Relaxed structures: R-3m RbTmS2(10-14) on P42/mnm ZnF2(101)

3 cells of RbTmS2(10-14) on 4 of ZnF2(101), with [12-3-1] along [010]; the film is strained by +3.4% and −3.8% in the plane and +0.5% along its normal. The learned potential PET-MAD placed the film on the substrate, for up to three pairs of terminations. DFT then relaxed up to 6 Å on each side of the interface, with the rest of the substrate held and the rest of the film rigid, and the same atoms of each slab alone.

The interface (112 F, 21 Rb, 42 S, 21 Tm and 56 Zn atoms), relaxed in r2SCAN+rVV10:
252
Lattice="-9.3659 0 0 -4.683 -11.2676 0 0 0 51.2" pbc="T T F"
F -13.109 -10.47 6.639
F -8.426 -10.47 6.639
F -7.968 -7.654 6.638
F -3.285 -7.654 6.638
F -8.426 -4.837 6.639
F -3.743 -4.837 6.639
F -7.968 -2.02 6.638
F -3.285 -2.02 6.638
Zn -11.854 -9.216 7.424
Zn -7.171 -9.216 7.424
Zn -9.223 -6.401 7.427
Zn -4.54 -6.401 7.427
Zn -7.171 -3.583 7.424
Zn -2.488 -3.583 7.424
Zn -9.224 -0.767 7.427
Zn -4.541 -0.767 7.427
F -10.78 -10.898 8.097
F -6.097 -10.898 8.097
F -10.294 -8.085 8.097
F -5.611 -8.085 8.097
F -10.78 -5.264 8.097
F -6.097 -5.264 8.097
F -10.294 -2.452 8.097
F -5.611 -2.452 8.097
F -12.625 -9.386 9.268
F -7.942 -9.386 9.268
F -8.449 -6.571 9.269
F -3.766 -6.571 9.269
F -7.942 -3.752 9.268
F -3.259 -3.752 9.268
F -8.449 -0.938 9.269
F -3.766 -0.938 9.269
Zn -11.674 -11.03 9.963
Zn -6.991 -11.03 9.963
Zn -9.402 -8.214 9.965
Zn -4.719 -8.214 9.965
Zn -6.991 -5.396 9.963
Zn -2.308 -5.396 9.963
Zn -9.402 -2.58 9.965
Zn -4.719 -2.58 9.965
F -10.284 -9.847 10.758
F -5.601 -9.847 10.758
F -10.79 -7.028 10.757
F -6.107 -7.028 10.757
F -10.284 -4.213 10.758
F -5.601 -4.213 10.758
F -6.107 -1.394 10.757
F -1.424 -1.394 10.757
F -12.631 -11.115 11.788
F -7.948 -11.115 11.788
F -8.443 -8.298 11.788
F -3.76 -8.298 11.788
F -7.948 -5.482 11.788
F -3.265 -5.482 11.788
F -8.443 -2.665 11.788
F -3.76 -2.665 11.788
Zn -9.366 -9.937 12.577
Zn -4.683 -9.937 12.577
Zn -11.707 -7.12 12.577
Zn -7.024 -7.12 12.577
Zn -9.366 -4.303 12.577
Zn -4.683 -4.303 12.577
Zn -7.024 -1.486 12.577
Zn -2.341 -1.486 12.577
F -10.784 -8.758 13.365
F -6.101 -8.758 13.365
F -10.289 -5.941 13.365
F -5.606 -5.941 13.365
F -6.101 -3.124 13.365
F -1.418 -3.124 13.365
F -5.606 -0.307 13.365
F -0.924 -0.307 13.365
F -13.125 -10.04 14.392
F -8.443 -10.04 14.392
F -7.948 -7.223 14.392
F -3.265 -7.223 14.392
F -8.443 -4.406 14.392
F -3.76 -4.406 14.392
F -7.948 -1.589 14.392
F -3.265 -1.589 14.392
Zn -11.707 -8.861 15.18
Zn -7.024 -8.861 15.18
Zn -9.366 -6.044 15.18
Zn -4.683 -6.044 15.18
Zn -7.024 -3.227 15.18
Zn -2.341 -3.227 15.18
Zn -9.366 -0.41 15.18
Zn -4.683 -0.41 15.18
F -10.784 -10.499 15.969
F -6.101 -10.499 15.969
F -10.289 -7.682 15.969
F -5.606 -7.682 15.969
F -10.784 -4.865 15.969
F -6.101 -4.865 15.969
F -5.606 -2.048 15.969
F -0.923 -2.048 15.969
F -12.631 -8.964 16.995
F -7.948 -8.964 16.995
F -8.443 -6.147 16.995
F -3.76 -6.147 16.995
F -7.948 -3.33 16.995
F -3.265 -3.33 16.995
F -8.443 -0.513 16.995
F -3.76 -0.513 16.995
Zn -11.707 -10.602 17.784
Zn -7.024 -10.602 17.784
Zn -9.366 -7.785 17.784
Zn -4.683 -7.785 17.784
Zn -7.024 -4.968 17.784
Zn -2.341 -4.968 17.784
Zn -9.366 -2.151 17.784
Zn -4.683 -2.151 17.784
F -10.289 -9.423 18.572
F -5.606 -9.423 18.572
F -10.784 -6.607 18.572
F -6.101 -6.607 18.572
F -10.289 -3.79 18.572
F -5.606 -3.79 18.572
F -6.101 -0.973 18.572
F -1.418 -0.973 18.572
F -8.454 -7.923 19.538
F -8.021 -5.093 19.509
F -12.69 -10.718 19.559
F -3.725 -7.913 19.588
F -3.231 -5.05 19.615
F -8.525 -2.257 19.64
F -3.651 -2.24 19.629
F -7.899 -10.681 19.674
Zn -7.005 -6.696 20.255
Zn -4.683 -9.559 20.399
Zn -9.389 -9.46 20.379
Zn -11.684 -6.723 20.396
Zn -9.426 -3.898 20.387
Zn -4.592 -3.823 20.408
Zn -7.127 -1.081 20.374
Zn -2.31 -1.054 20.557
F -10.404 -11.072 20.995
F -6.11 -8.368 21.049
F -5.636 -5.437 21.017
F -6.016 -2.615 21.118
F -10.281 -5.515 21.172
F -5.51 -11.216 21.321
F -10.812 -8.282 21.405
F -1.356 -2.79 21.575
F -8.045 -6.962 21.859
F -8.196 -4.117 21.986
F -3.368 -6.768 22.119
F -7.886 -1.044 22.247
F -8.697 -9.597 22.271
F -13.174 -9.544 22.265
F -3.648 -4.078 22.314
F -3.23 -0.976 22.308
Zn -7.14 -8.461 22.798
Zn -4.845 -5.723 22.813
Zn -4.945 -0.068 22.753
Zn -8.989 -5.635 22.867
Zn -6.872 -2.783 22.962
Zn -4.665 -11.109 23.219
Zn -11.872 -8.341 23.165
Zn -2.074 -3.431 23.35
F -5.882 -7.162 23.567
F -5.401 -1.671 23.647
F -6.453 -9.959 23.688
F -5.977 -4.418 23.659
F -10.621 -5.425 23.825
F -10.886 -10.209 23.904
F -8.718 -7.042 24.247
F -8.386 -2.845 24.151
S -12.383 -7.624 25.241
Rb -3.214 -0.4 25.391
S -13.955 -11.208 25.474
S -1.857 -3.262 25.576
Tm -10.032 -6.412 25.876
Rb -6.232 -8.069 26.024
Tm -11.553 -10.152 26.062
Rb -4.846 -4.264 26.061
Tm -8.646 -2.489 26.184
S -7.854 -5.033 26.45
S -9.252 -8.928 26.482
S -6.202 -1.401 26.506
S -10.473 -6.191 28.606
S -12.019 -9.915 28.707
Rb -5.728 -10.659 28.92
Rb -2.618 -3.092 28.918
S -8.918 -2.393 28.851
Tm -9.579 -8.783 29.09
Rb -4.125 -6.896 29.061
Tm -8.063 -5.035 29.086
Tm -6.448 -1.275 29.121
S -7.159 -7.626 29.353
S -5.62 -3.906 29.357
S -4.047 -0.119 29.369
S -9.729 -8.698 31.779
S -8.168 -4.942 31.779
S -6.607 -1.186 31.779
Rb -12.738 -9.516 32.042
Tm -7.274 -7.635 32.039
Rb -11.177 -5.761 32.042
Tm -5.713 -3.879 32.039
Rb -9.616 -2.005 32.042
Tm -4.152 -0.123 32.039
S -6.38 -10.333 32.303
S -4.819 -6.577 32.303
S -3.259 -2.821 32.303
S -7.381 -7.574 34.746
S -5.821 -3.818 34.746
S -4.26 -0.062 34.746
Tm -6.488 -10.267 35.006
Rb -10.391 -8.393 35.009
Tm -4.927 -6.511 35.006
Rb -8.83 -4.637 35.009
Tm -3.366 -2.755 35.006
Rb -7.269 -0.881 35.009
S -4.033 -9.209 35.27
S -2.472 -5.453 35.27
S -0.911 -1.697 35.27
S -6.595 -10.206 37.713
S -5.034 -6.45 37.713
S -3.473 -2.694 37.713
Rb -9.604 -11.024 37.976
Tm -4.141 -9.143 37.973
Rb -8.043 -7.269 37.976
Tm -2.58 -5.387 37.973
Rb -6.482 -3.513 37.976
Tm -1.019 -1.631 37.973
S -11.052 -8.085 38.237
S -9.491 -4.329 38.237
S -7.93 -0.573 38.237
S -4.222 -9.146 40.755
S -2.661 -5.391 40.755
S -1.1 -1.635 40.755
Rb -7.198 -9.924 41.03
Tm -11.164 -8.005 40.996
Rb -5.637 -6.169 41.03
Tm -9.603 -4.249 40.996
Rb -4.076 -2.413 41.03
Tm -8.042 -0.493 40.996
S -10.236 -10.65 41.135
S -8.675 -6.895 41.135
S -7.114 -3.139 41.135
Tm -10.191 -10.691 43.772
S -11.125 -8.039 43.761
Tm -8.63 -6.935 43.772
S -9.564 -4.283 43.761
Tm -7.069 -3.179 43.772
S -8.003 -0.527 43.761
S -7.867 -9.49 44.244
S -6.306 -5.734 44.244
S -4.745 -1.979 44.244
Rb -4.778 -8.785 44.334
Rb -3.217 -5.029 44.334
Rb -1.656 -1.273 44.334

The strained slab of R-3m RbTmS2(10-14) alone (21 Rb, 42 S and 21 Tm atoms), relaxed in r2SCAN+rVV10:
84
Lattice="-9.3659 0 0 -4.683 -11.2676 0 0 0 32" pbc="T T F"
Rb -4.984 -4.247 6.743
Rb -3.423 -0.491 6.741
Rb -6.542 -8.006 6.779
S -4.98 -11.085 6.871
S -3.417 -7.328 6.867
S -1.857 -3.573 6.867
Tm -12.05 -9.864 7.351
S -9.587 -8.743 7.356
Tm -10.488 -6.108 7.351
S -8.025 -4.986 7.356
Tm -8.928 -2.353 7.352
S -6.464 -1.231 7.355
S -12.014 -9.898 9.924
S -10.452 -6.142 9.924
S -8.891 -2.386 9.925
Rb -5.717 -10.609 10.048
Rb -4.156 -6.85 10.044
Rb -2.595 -3.093 10.044
Tm -9.555 -8.771 10.074
Tm -7.994 -5.015 10.074
Tm -6.432 -1.259 10.074
S -7.163 -7.612 10.315
S -5.602 -3.856 10.315
S -4.041 -0.1 10.314
S -9.691 -8.684 12.782
S -8.13 -4.928 12.782
S -6.569 -1.172 12.782
Rb -12.7 -9.502 13.045
Tm -7.236 -7.621 13.043
Rb -11.139 -5.747 13.045
Tm -5.675 -3.865 13.043
Rb -9.578 -1.991 13.045
Tm -4.114 -0.109 13.043
S -6.342 -10.319 13.307
S -4.781 -6.563 13.307
S -3.22 -2.807 13.307
S -7.343 -7.56 15.749
S -5.782 -3.804 15.749
S -4.221 -0.048 15.749
Tm -6.45 -10.252 16.01
Rb -10.352 -8.378 16.012
Tm -4.889 -6.497 16.01
Rb -8.791 -4.622 16.012
Tm -3.328 -2.741 16.01
Rb -7.231 -0.867 16.012
S -3.995 -9.195 16.274
S -2.434 -5.439 16.274
S -0.873 -1.683 16.274
S -6.557 -10.192 18.716
S -4.996 -6.436 18.716
S -3.435 -2.68 18.716
Rb -9.566 -11.01 18.979
Tm -4.102 -9.129 18.977
Rb -8.005 -7.254 18.979
Tm -2.541 -5.373 18.977
Rb -6.444 -3.499 18.979
Tm -0.98 -1.617 18.977
S -11.014 -8.071 19.241
S -9.453 -4.315 19.241
S -7.892 -0.559 19.241
S -4.184 -9.132 21.759
S -2.623 -5.377 21.759
S -1.062 -1.621 21.759
Rb -7.159 -9.91 22.034
Tm -11.126 -7.991 22
Rb -5.598 -6.155 22.034
Tm -9.565 -4.235 22
Rb -4.037 -2.399 22.034
Tm -8.004 -0.479 22
S -10.198 -10.636 22.139
S -8.637 -6.881 22.139
S -7.076 -3.125 22.139
Tm -10.153 -10.677 24.775
S -11.087 -8.025 24.765
Tm -8.592 -6.921 24.775
S -9.526 -4.269 24.765
Tm -7.031 -3.165 24.775
S -7.965 -0.513 24.765
S -7.829 -9.476 25.247
S -6.268 -5.72 25.247
S -4.707 -1.964 25.247
Rb -4.74 -8.771 25.337
Rb -3.179 -5.015 25.337
Rb -1.618 -1.259 25.337
